Relaxed structures: Pnma NdGaO3(100) on I-42d CuGaSe2(110)

2 cells of NdGaO3(100) on 2 of CuGaSe2(110), with [010] along [1-10]; the film is strained by +2.6% and +1.8% in the plane and −2.2% along its normal. The learned potential PET-MAD placed the film on the substrate, for up to three pairs of terminations. DFT then relaxed up to 6 Å on each side of the interface, with the rest of the substrate held and the rest of the film rigid, and the same atoms of each slab alone.

The interface (24 Cu, 52 Ga, 28 Nd, 84 O and 48 Se atoms), relaxed in r2SCAN+rVV10:
236
Lattice="4.6083 6.4309 0 -8.9742 6.4309 0 0 0 56" pbc="T T F"
Se -3.401 2.473 6.953
Se -5.584 8.904 6.953
Se -7.938 5.701 7.294
Se -1.146 5.7 7.294
Cu -1.494 3.41 7.898
Ga -5.898 6.819 7.873
Ga 0.893 6.819 7.873
Cu -3.676 9.841 7.898
Cu -6.474 9.459 9.094
Cu 0.317 9.459 9.094
Se 0.098 2.423 9.307
Se -4.485 5.522 9.303
Se 2.306 5.522 9.303
Ga -2.25 6.434 9.292
Ga 4.541 6.435 9.292
Se -2.085 8.853 9.307
Cu -5.586 6.423 11.248
Cu 1.205 6.423 11.248
Se -5.537 8.832 11.238
Se 1.254 8.832 11.238
Ga -1.067 3.226 11.262
Se -7.863 5.647 11.282
Se -1.071 5.647 11.282
Ga -3.25 9.657 11.262
Cu 0 0 13.241
Ga -4.487 3.215 13.241
Ga 2.304 3.215 13.241
Se -4.448 5.639 13.226
Se 2.343 5.639 13.226
Cu -2.183 6.431 13.241
Se 0.021 2.399 13.256
Se -2.161 8.83 13.256
Se -3.356 2.424 15.234
Cu -1.091 3.215 15.219
Se -1.07 5.615 15.204
Ga -5.579 6.431 15.219
Ga 1.213 6.431 15.219
Se -5.539 8.855 15.234
Cu -3.274 9.646 15.219
Se -3.253 12.045 15.204
Ga 0 0 17.197
Se 0.039 2.424 17.182
Cu -4.487 3.215 17.197
Cu 2.304 3.215 17.197
Se -4.466 5.615 17.212
Se 2.326 5.615 17.212
Ga -2.183 6.431 17.197
Se -2.144 8.855 17.182
Ga -1.091 3.215 19.175
Se -7.843 5.639 19.19
Se -1.052 5.639 19.19
Cu -5.579 6.431 19.175
Cu 1.213 6.431 19.175
Se -5.557 8.83 19.16
Se 1.234 8.83 19.16
Ga -3.274 9.646 19.175
Se -4.448 5.639 21.137
Se 2.343 5.639 21.137
Cu 0 0 21.153
Se 0.021 2.399 21.168
Ga -4.487 3.215 21.153
Ga 2.304 3.215 21.153
Cu -2.183 6.431 21.153
Se -2.161 8.83 21.168
Se -3.356 2.424 23.146
Cu -1.091 3.215 23.131
Se -1.07 5.615 23.115
Ga -5.579 6.431 23.131
Ga 1.213 6.431 23.131
Se -5.539 8.855 23.146
Cu -3.274 9.646 23.131
Se -3.253 12.045 23.115
Se 0.038 2.421 25.087
Cu -4.489 3.241 25.099
Cu 2.296 3.208 25.105
Se -4.483 5.628 25.137
Se 2.324 5.598 25.112
Ga -2.191 6.421 25.116
Se -2.131 8.853 25.078
Ga -4.368 12.854 25.118
Se -5.548 8.793 27.048
Se 1.249 8.786 27.022
Ga -3.281 9.652 27.048
Ga -1.084 3.22 27.077
Se -1.081 5.643 27.125
Cu -5.598 6.38 27.141
Cu 1.189 6.388 27.06
Se -3.273 12.077 27.136
Ga 0.115 9.584 28.972
Ga -6.517 9.825 28.978
Se 0.103 2.425 29.058
Se -4.502 5.571 29.1
Se 2.207 5.755 29.101
Cu -2.249 6.399 29.148
Se -2.232 8.841 29.063
Cu 4.506 6.413 29.154
O 0.876 8.899 30.561
O -5.724 9.163 30.563
O -1.099 5.814 30.74
O -3.464 11.992 30.737
Nd -1.479 3.523 31.467
Nd -6.032 6.673 31.451
Nd 0.885 6.607 31.836
Nd -3.569 9.864 31.849
Ga 2.097 3.422 31.922
Ga 4.306 6.498 31.851
Ga -2.376 6.638 31.86
Ga -0.152 9.756 31.925
O 1.165 1.629 31.982
O -3.332 4.751 32.044
O -1.636 8.466 32.023
O 2.842 5.217 32.09
O -1.466 1.39 32.646
O -3.996 7.335 32.644
O 0.483 4.147 32.685
O -5.979 4.606 32.677
O -1.354 6.15 33.412
O 0.657 8.828 33.352
O -5.766 9.349 33.356
O -3.839 12.163 33.411
Nd 0.901 1.741 34.306
Nd -3.542 4.985 34.339
Ga -0.172 4.983 34.417
O 1.3 6.33 34.373
Ga -4.655 8.184 34.397
Ga 2.127 8.158 34.4
O -3.19 9.562 34.351
Ga -2.364 11.398 34.413
O -1.644 3.578 34.517
O -6.128 6.811 34.521
Nd 3.261 4.947 34.631
Nd -1.239 8.166 34.63
O -1.023 1.087 35.532
O 0.906 3.802 35.548
O -5.503 4.31 35.531
O -3.569 7.037 35.548
O -0.988 5.921 35.98
O 0.99 8.606 35.981
O -5.475 9.137 35.98
O -3.497 11.821 35.981
Nd -1.29 3.328 36.938
Nd -5.777 6.543 36.938
O 2.973 5.184 37.05
O -1.514 8.399 37.05
Ga 2.078 3.353 37.126
Ga -2.409 6.569 37.126
Ga 4.382 6.569 37.126
Ga -0.105 9.784 37.126
O -3.305 4.739 37.201
O -7.792 7.954 37.201
Nd 0.957 6.59 37.312
Nd -3.53 9.806 37.312
O -1.325 1.312 38.267
O 0.653 4.003 38.265
O -5.812 4.527 38.267
O -3.834 7.219 38.265
O -1.261 6.137 38.67
O 0.713 8.827 38.674
O -5.749 9.352 38.67
O -3.774 12.042 38.674
Nd 0.896 1.768 39.63
Nd -3.591 4.984 39.63
O 1.243 6.346 39.737
O -3.244 9.562 39.737
Ga -0.166 4.961 39.812
Ga -4.654 8.176 39.812
Ga 2.139 8.177 39.814
Ga -2.349 11.392 39.814
O -1.576 3.576 39.889
O -6.063 6.791 39.889
Nd 3.258 4.936 40.002
Nd -1.229 8.151 40.002
O -1.046 1.095 40.956
O 0.925 3.784 40.96
O -5.533 4.31 40.956
O -3.562 7 40.96
O -0.988 5.921 41.358
O 0.99 8.606 41.36
O -5.475 9.137 41.358
O -3.497 11.821 41.36
Nd -1.29 3.328 42.317
Nd -5.777 6.543 42.317
O 2.973 5.184 42.428
O -1.514 8.399 42.428
Ga 2.078 3.353 42.504
Ga -2.409 6.569 42.504
Ga 4.382 6.569 42.505
Ga -0.105 9.784 42.505
O -3.305 4.739 42.579
O -7.792 7.954 42.579
Nd 0.957 6.59 42.691
Nd -3.53 9.806 42.691
O -1.325 1.312 43.646
O 0.653 4.003 43.644
O -5.812 4.527 43.646
O -3.834 7.219 43.644
O -1.251 6.078 44.064
O 0.716 8.845 44.077
O -5.738 9.293 44.064
O -3.771 12.06 44.077
Nd 0.92 1.744 45.045
Nd -3.567 4.959 45.045
Ga -2.453 1.764 45.246
Ga -0.173 4.936 45.248
Ga -6.94 4.98 45.246
O 1.263 6.365 45.248
Ga -4.66 8.152 45.248
O -3.224 9.581 45.248
O -1.598 3.56 45.301
O -6.085 6.776 45.301
Nd 3.317 4.893 45.442
Nd -1.17 8.108 45.442
O -1.011 1.013 46.284
O 0.995 3.811 46.287
O -5.498 4.229 46.284
O -3.492 7.026 46.287
O -0.986 5.852 46.91
O 1.038 8.667 46.908
O -5.473 9.068 46.91
O -3.449 11.882 46.908
Ga -0.271 0.278 47.88
Nd -1.253 3.302 47.892
Ga 1.929 3.346 47.882
Ga -4.758 3.493 47.88
O 3.077 5.077 47.886
Nd -5.74 6.518 47.892
Ga -2.558 6.562 47.882
O -1.41 8.292 47.886
O -3.222 4.716 48.013
O -7.709 7.932 48.013
Nd 1.15 6.45 48.138
Nd -3.337 9.666 48.138
O -1.533 1.2 48.937
O 0.658 4.25 48.937
O -6.02 4.416 48.937
O -3.829 7.466 48.937

The strained slab of Pnma NdGaO3(100) alone (28 Ga, 28 Nd and 84 O atoms), relaxed in r2SCAN+rVV10:
140
Lattice="4.6083 6.4309 0 -8.9742 6.4309 0 0 0 32" pbc="T T F"
O -0.98 5.676 6.978
O 1.183 8.698 6.978
O -5.467 8.892 6.978
O -3.304 11.914 6.978
Nd -1.521 3.483 7.774
O 2.812 5.245 7.848
Nd -6.008 6.698 7.776
O -1.675 8.46 7.848
O 1.106 1.603 8.019
Ga 2.215 3.375 7.982
O -3.38 4.817 8.02
Ga 4.391 6.413 7.984
Ga -2.273 6.59 7.982
Nd 0.896 6.618 8.04
Ga -0.095 9.629 7.984
Nd -3.591 9.833 8.04
O -1.353 1.299 8.944
O 0.601 4.024 8.946
O -5.84 4.515 8.943
O -3.886 7.24 8.946
O -1.307 6.185 9.578
O 0.603 8.848 9.58
O -5.794 9.4 9.577
O -3.884 12.064 9.58
Nd 0.81 1.821 10.382
Nd -3.677 5.036 10.382
O 1.306 6.319 10.548
O -3.181 9.535 10.548
O -1.691 3.609 10.576
Ga -0.184 4.981 10.592
O -6.179 6.824 10.576
Ga -4.671 8.197 10.592
Ga 2.103 8.163 10.593
Ga -2.384 11.378 10.593
Nd 3.227 4.954 10.844
Nd -1.26 8.17 10.844
O -1.043 1.129 11.744
O -5.53 4.345 11.744
O 0.855 3.803 11.758
O -3.632 7.018 11.758
O -1.007 5.921 12.166
O 0.97 8.606 12.168
O -5.494 9.137 12.166
O -3.517 11.822 12.168
Nd -1.309 3.328 13.125
Nd -5.796 6.544 13.125
O 2.953 5.184 13.236
O -1.534 8.399 13.236
Ga 2.059 3.354 13.312
Ga -2.428 6.569 13.312
Ga 4.363 6.569 13.313
Ga -0.124 9.784 13.313
O -3.325 4.739 13.387
O -7.812 7.954 13.387
Nd 0.938 6.59 13.499
Nd -3.549 9.806 13.499
O -1.344 1.312 14.454
O 0.634 4.003 14.452
O -5.831 4.527 14.454
O -3.853 7.219 14.452
O -1.281 6.137 14.857
O 0.694 8.827 14.861
O -5.768 9.352 14.857
O -3.793 12.042 14.861
Nd 0.877 1.769 15.817
Nd -3.61 4.984 15.817
O 1.224 6.346 15.924
O -3.263 9.562 15.924
Ga -0.186 4.961 15.999
Ga -4.673 8.176 15.999
Ga 2.119 8.177 16.001
Ga -2.368 11.392 16.001
O -1.595 3.576 16.076
O -6.082 6.792 16.076
Nd 3.239 4.936 16.188
Nd -1.248 8.152 16.188
O -1.065 1.095 17.143
O 0.905 3.785 17.147
O -5.552 4.311 17.143
O -3.582 7 17.147
O -1.007 5.921 17.545
O 0.97 8.606 17.546
O -5.494 9.137 17.545
O -3.517 11.822 17.546
Nd -1.309 3.328 18.504
Nd -5.796 6.544 18.504
O 2.953 5.184 18.615
O -1.534 8.399 18.615
Ga 2.059 3.354 18.691
Ga -2.428 6.569 18.691
Ga 4.363 6.569 18.692
Ga -0.124 9.784 18.692
O -3.325 4.739 18.766
O -7.812 7.954 18.766
Nd 0.938 6.59 18.878
Nd -3.549 9.806 18.878
O -1.344 1.312 19.832
O 0.634 4.003 19.831
O -5.831 4.527 19.832
O -3.853 7.219 19.831
O -1.27 6.078 20.251
O 0.697 8.845 20.264
O -5.757 9.294 20.251
O -3.79 12.061 20.264
Nd 0.901 1.744 21.232
Nd -3.586 4.959 21.232
Ga -0.192 4.936 21.435
O 1.244 6.366 21.435
Ga -4.679 8.152 21.435
Ga 2.136 8.196 21.433
O -3.243 9.581 21.435
Ga -2.351 11.411 21.433
O -1.617 3.56 21.487
O -6.104 6.776 21.487
Nd 3.298 4.893 21.628
Nd -1.189 8.108 21.628
O -1.03 1.014 22.471
O 0.976 3.811 22.474
O -5.517 4.229 22.471
O -3.511 7.026 22.474
O -1.006 5.852 23.097
O 1.019 8.667 23.095
O -5.493 9.068 23.097
O -3.468 11.883 23.095
Ga -0.291 0.278 24.067
Nd -1.272 3.302 24.079
Ga 1.91 3.347 24.069
Ga -4.778 3.494 24.067
O 3.058 5.077 24.073
Nd -5.759 6.518 24.079
Ga -2.577 6.562 24.069
O -1.429 8.292 24.073
O -3.241 4.716 24.2
O -7.728 7.932 24.2
Nd 1.131 6.45 24.325
Nd -3.356 9.666 24.325
O -1.552 1.2 25.123
O 0.639 4.25 25.123
O -6.039 4.416 25.123
O -3.848 7.466 25.123

The interface (24 Cu, 52 Ga, 28 Nd, 84 O and 48 Se atoms), relaxed in r2SCAN+rVV10:
236
Lattice="4.6083 6.4309 0 -8.9742 6.4309 0 0 0 56" pbc="T T F"
Se -3.401 2.473 6.787
Se -5.584 8.904 6.787
Se -7.938 5.701 7.129
Se -1.146 5.7 7.129
Cu -1.494 3.41 7.733
Ga -5.898 6.819 7.708
Ga 0.893 6.819 7.708
Cu -3.676 9.841 7.733
Cu -6.474 9.459 8.929
Cu 0.317 9.459 8.929
Se 0.098 2.423 9.142
Se -4.485 5.522 9.137
Se 2.306 5.522 9.137
Ga -2.25 6.434 9.127
Ga 4.541 6.435 9.127
Se -2.085 8.853 9.142
Ga -1.067 3.226 11.097
Se -7.863 5.647 11.117
Se -1.071 5.647 11.117
Cu -5.586 6.423 11.082
Cu 1.205 6.423 11.082
Se -5.537 8.832 11.073
Se 1.254 8.832 11.073
Ga -3.25 9.657 11.097
Cu 0 0 13.076
Se 0.021 2.399 13.091
Ga -4.487 3.215 13.076
Ga 2.304 3.215 13.076
Se -4.448 5.639 13.061
Se 2.343 5.639 13.061
Cu -2.183 6.431 13.076
Se -2.161 8.83 13.091
Se -1.07 5.615 15.038
Se -3.253 12.045 15.038
Se -3.356 2.424 15.069
Cu -1.091 3.215 15.054
Ga -5.579 6.431 15.054
Ga 1.213 6.431 15.054
Se -5.539 8.855 15.069
Cu -3.274 9.646 15.054
Ga 0 0 17.032
Se 0.039 2.424 17.016
Cu -4.487 3.215 17.032
Cu 2.304 3.215 17.032
Se -4.466 5.615 17.047
Se 2.326 5.615 17.047
Ga -2.183 6.431 17.032
Se -2.144 8.855 17.016
Ga -1.091 3.215 19.009
Se -7.843 5.639 19.025
Se -1.052 5.639 19.025
Cu -5.579 6.431 19.009
Cu 1.213 6.431 19.009
Se -5.557 8.83 18.994
Se 1.234 8.83 18.994
Ga -3.274 9.646 19.009
Cu 0 0 20.987
Se 0.021 2.399 21.003
Ga -4.487 3.215 20.987
Ga 2.304 3.215 20.987
Se -4.448 5.639 20.972
Se 2.343 5.639 20.972
Cu -2.183 6.431 20.987
Se -2.161 8.83 21.003
Se -3.356 2.424 22.981
Cu -1.091 3.215 22.965
Se -1.07 5.615 22.95
Ga -5.579 6.431 22.965
Ga 1.213 6.431 22.965
Se -5.539 8.855 22.981
Cu -3.274 9.646 22.965
Se -3.253 12.045 22.95
Cu 2.178 3.32 24.833
Se -2.028 8.819 24.824
Ga -0.002 0.044 24.928
Se -4.401 5.523 24.912
Se -0.041 2.459 24.974
Se 2.298 5.695 24.991
Ga -2.151 6.398 24.979
Cu 0.261 9.531 25.137
Se -5.559 8.817 26.652
Ga -3.322 9.634 26.665
Se -7.73 5.616 26.845
Cu -5.465 6.452 26.808
Se -1.045 5.651 27.019
Cu 1.193 6.503 26.994
Ga -1.075 3.235 27.06
Se -3.401 2.49 27.293
Cu 4.354 6.507 28.419
Se -2.263 8.736 28.594
Se 2.328 5.485 28.832
Ga -6.396 9.571 28.751
Se 0.253 2.334 28.915
Ga -5.005 3.783 28.884
Se -4.451 6.087 28.976
Cu -2.138 5.823 29.272
O -5.511 8.935 30.271
O -0.825 5.214 30.567
O -0.908 10.248 30.75
O 3.18 7.318 31.081
Nd -3.264 9.267 31.42
Nd 1.253 6.018 31.613
Nd -1.016 2.978 31.772
Ga -2.054 5.959 31.837
Ga -6.52 9.191 31.827
Nd -5.624 5.981 31.933
O -7.476 7.465 31.885
O -1.449 7.867 31.941
Ga -4.477 12.696 31.857
O -2.981 4.139 32.007
O 3.116 4.682 31.987
Ga 0.111 9.351 31.989
O -3.178 11.33 32.489
O 1.11 8.03 32.898
O -5.099 8.648 32.933
O 1.066 3.382 33.076
O -0.737 5.538 33.144
O -3.48 6.479 33.141
O -5.269 3.865 33.413
O 3.925 6.84 33.56
Nd -5.446 10.896 34.308
O -1.382 3.061 34.371
O -5.962 6.33 34.398
Nd -0.971 7.644 34.355
Ga -4.41 7.679 34.449
Ga 0.077 4.474 34.484
Ga 2.417 7.674 34.456
Ga -2.074 10.891 34.517
Nd -3.285 4.506 34.614
O 1.589 5.809 34.58
Nd -7.843 7.767 34.641
O -2.908 9.061 34.557
O 0.957 8.345 35.599
O -5.489 8.859 35.608
O -3.537 11.54 35.572
O -0.99 5.634 35.679
O -1.041 0.798 36.013
O 0.866 3.534 36.014
O -5.528 4.014 36.013
O -3.621 6.749 36.014
Nd 1.209 6.109 36.972
Nd -3.278 9.325 36.972
O -3.012 4.311 37.083
O -7.499 7.527 37.083
O 3.192 4.654 37.234
Ga -2.154 6.091 37.159
O -1.295 7.87 37.234
Ga -6.641 9.306 37.159
Ga 0.15 9.307 37.159
Ga -4.337 12.522 37.159
Nd -1.033 2.855 37.345
Nd -5.52 6.071 37.345
O -0.689 5.429 38.3
O 1.224 8.166 38.299
O -5.176 8.644 38.3
O -3.263 11.382 38.299
O -0.749 0.608 38.703
O 1.163 3.343 38.707
O -5.236 3.824 38.703
O -3.324 6.559 38.707
Nd -0.971 7.678 39.663
Nd -5.458 10.894 39.663
O -1.356 3.047 39.77
Ga 0.09 4.484 39.847
O -5.843 6.263 39.77
Ga -4.397 7.699 39.847
Ga 2.394 7.698 39.846
Ga -2.093 10.914 39.846
O 1.535 5.919 39.922
O -2.952 9.134 39.922
Nd -3.339 4.502 40.035
Nd -7.826 7.718 40.035
O -0.984 5.623 40.99
O 0.929 8.353 40.994
O -5.471 8.838 40.99
O -3.558 11.569 40.994
O -1.041 0.798 41.392
O 0.866 3.534 41.393
O -5.528 4.014 41.392
O -3.621 6.749 41.393
Nd 1.209 6.109 42.35
Nd -3.278 9.325 42.35
O -3.012 4.311 42.462
Ga -2.154 6.091 42.538
O -7.499 7.527 42.462
Ga -6.641 9.306 42.538
Ga 0.15 9.307 42.538
Ga -4.337 12.522 42.538
O 3.192 4.654 42.613
O -1.295 7.87 42.613
Nd -1.033 2.855 42.724
Nd -5.52 6.071 42.724
O -0.689 5.429 43.679
O 1.224 8.166 43.677
O -5.176 8.644 43.679
O -3.263 11.382 43.677
O 1.154 3.354 44.01
O -3.333 6.569 44.01
O -0.766 0.624 44.137
O -5.253 3.839 44.137
Ga 0.133 4.527 45.242
Nd -1.034 7.6 45.185
Ga -4.354 7.743 45.242
Ga 2.339 7.724 45.2
Nd -5.521 10.816 45.185
Ga -2.148 10.94 45.2
O -1.351 3.046 45.297
O 1.616 5.94 45.347
O -5.838 6.262 45.297
O -2.871 9.156 45.347
Nd -3.349 4.554 45.48
Nd -7.836 7.769 45.48
O 0.961 8.476 46.351
O -3.526 11.691 46.351
O 1.112 3.501 46.517
O -0.825 5.515 46.544
O -3.375 6.716 46.517
O -5.312 8.73 46.544
O -1.026 0.761 47.19
O -5.513 3.976 47.19
Nd 1.197 6.19 47.933
Nd -3.29 9.406 47.933
Ga 0.183 9.125 47.997
Ga -4.304 12.34 47.997
Nd -1.16 3.066 48.076
Ga 1.983 3.198 48.149
Nd -5.647 6.282 48.076
Ga -2.504 6.413 48.149
O -1.21 7.771 48.063
O -5.697 10.986 48.063
O -2.916 4.607 48.153
O -7.403 7.823 48.153
O 1.472 8.318 49.005
O -3.015 11.534 49.005
O 0.644 4.158 49.081
O -3.843 7.374 49.081

The strained slab of Pnma NdGaO3(100) alone (28 Ga, 28 Nd and 84 O atoms), relaxed in r2SCAN+rVV10:
140
Lattice="4.6083 6.4309 0 -8.9742 6.4309 0 0 0 32" pbc="T T F"
O -0.443 4.817 6.879
O -4.928 8.031 6.878
O 3.335 7.101 6.973
O -1.153 10.316 6.973
O 3.106 4.401 7.834
Ga -1.783 5.78 7.805
O -1.379 7.617 7.835
Ga -6.27 8.994 7.804
O -2.986 4.311 7.921
Nd 1.337 5.872 7.899
O -7.471 7.524 7.921
Nd -3.15 9.088 7.9
Ga 0.135 9.47 7.948
Ga -4.35 12.687 7.948
Nd -1.038 2.77 8.023
Nd -5.522 5.985 8.022
O 1.221 8.148 8.779
O -3.268 11.362 8.781
O 0.984 3.376 9.324
O -3.5 6.593 9.324
O -0.812 5.551 9.381
O -5.299 8.766 9.38
O -0.704 0.529 9.582
O -5.191 3.743 9.583
Nd -0.92 7.652 10.43
Nd -5.406 10.868 10.429
O -1.467 3.081 10.529
O -5.953 6.296 10.528
Ga 0.068 4.445 10.637
O 1.625 5.856 10.586
Ga -4.419 7.661 10.637
Ga 2.446 7.685 10.647
O -2.863 9.072 10.587
Ga -2.041 10.9 10.647
Nd -3.281 4.599 10.731
Nd -7.767 7.814 10.731
O 0.957 8.291 11.738
O -3.529 11.507 11.738
O -0.918 5.662 11.858
O -5.406 8.877 11.858
O -1.018 0.811 12.166
O 0.888 3.547 12.167
O -5.505 4.027 12.166
O -3.599 6.763 12.167
Nd 1.232 6.123 13.125
Nd -3.255 9.338 13.125
O -2.989 4.325 13.236
O -7.477 7.54 13.236
Ga -2.131 6.104 13.312
Ga -6.618 9.32 13.312
Ga 0.173 9.32 13.312
Ga -4.314 12.535 13.312
O 3.215 4.668 13.387
O -1.272 7.883 13.387
Nd -1.01 2.869 13.498
Nd -5.497 6.084 13.498
O -0.666 5.442 14.453
O 1.247 8.179 14.452
O -5.153 8.657 14.453
O -3.24 11.395 14.452
O -0.726 0.622 14.856
O 1.186 3.356 14.86
O -5.213 3.837 14.856
O -3.301 6.572 14.86
Nd -0.948 7.692 15.817
Nd -5.435 10.907 15.817
O -1.333 3.061 15.923
O -5.82 6.276 15.923
Ga 0.113 4.497 16
Ga -4.374 7.712 16
Ga 2.417 7.711 15.999
Ga -2.071 10.927 15.999
O 1.558 5.932 16.075
O -2.929 9.147 16.075
Nd -3.316 4.515 16.188
Nd -7.803 7.731 16.188
O -0.961 5.636 17.143
O 0.952 8.367 17.147
O -5.448 8.852 17.143
O -3.535 11.582 17.147
O -1.018 0.811 17.545
O 0.888 3.547 17.546
O -5.505 4.027 17.545
O -3.599 6.763 17.546
Nd 1.232 6.123 18.503
Nd -3.255 9.338 18.503
O -2.989 4.325 18.615
O -7.477 7.54 18.615
Ga -2.131 6.104 18.691
Ga -6.618 9.32 18.691
Ga 0.173 9.32 18.691
Ga -4.314 12.535 18.691
O 3.215 4.668 18.766
O -1.272 7.883 18.766
Nd -1.01 2.869 18.877
Nd -5.497 6.084 18.877
O -0.666 5.442 19.832
O 1.247 8.179 19.831
O -5.153 8.657 19.832
O -3.24 11.395 19.831
O 1.177 3.367 20.163
O -3.31 6.582 20.163
O -0.743 0.637 20.29
O -5.23 3.853 20.29
Nd -1.011 7.613 21.338
Nd -5.498 10.829 21.338
O -1.328 3.06 21.45
Ga 0.156 4.541 21.395
O -5.815 6.275 21.45
Ga 2.362 7.738 21.353
Ga -4.331 7.756 21.395
Ga -2.125 10.953 21.353
O 1.639 5.954 21.5
O -2.848 9.169 21.5
Nd -3.326 4.567 21.633
Nd -7.813 7.783 21.633
O 0.984 8.489 22.504
O -3.504 11.705 22.504
O 1.135 3.514 22.67
O -0.802 5.528 22.697
O -3.352 6.73 22.67
O -5.289 8.744 22.697
O -1.003 0.774 23.343
O -5.49 3.99 23.343
Nd 1.22 6.203 24.087
Nd -3.267 9.419 24.087
Nd -1.137 3.08 24.229
Nd -5.624 6.295 24.229
O -1.187 7.784 24.217
Ga 0.206 9.138 24.15
O -5.674 11 24.217
Ga -4.282 12.353 24.15
Ga 2.006 3.211 24.302
O -2.893 4.62 24.306
Ga -2.481 6.427 24.302
O -7.38 7.836 24.306
O 0.667 4.171 25.234
O -3.82 7.387 25.234
O 1.495 8.332 25.159
O -2.992 11.547 25.159
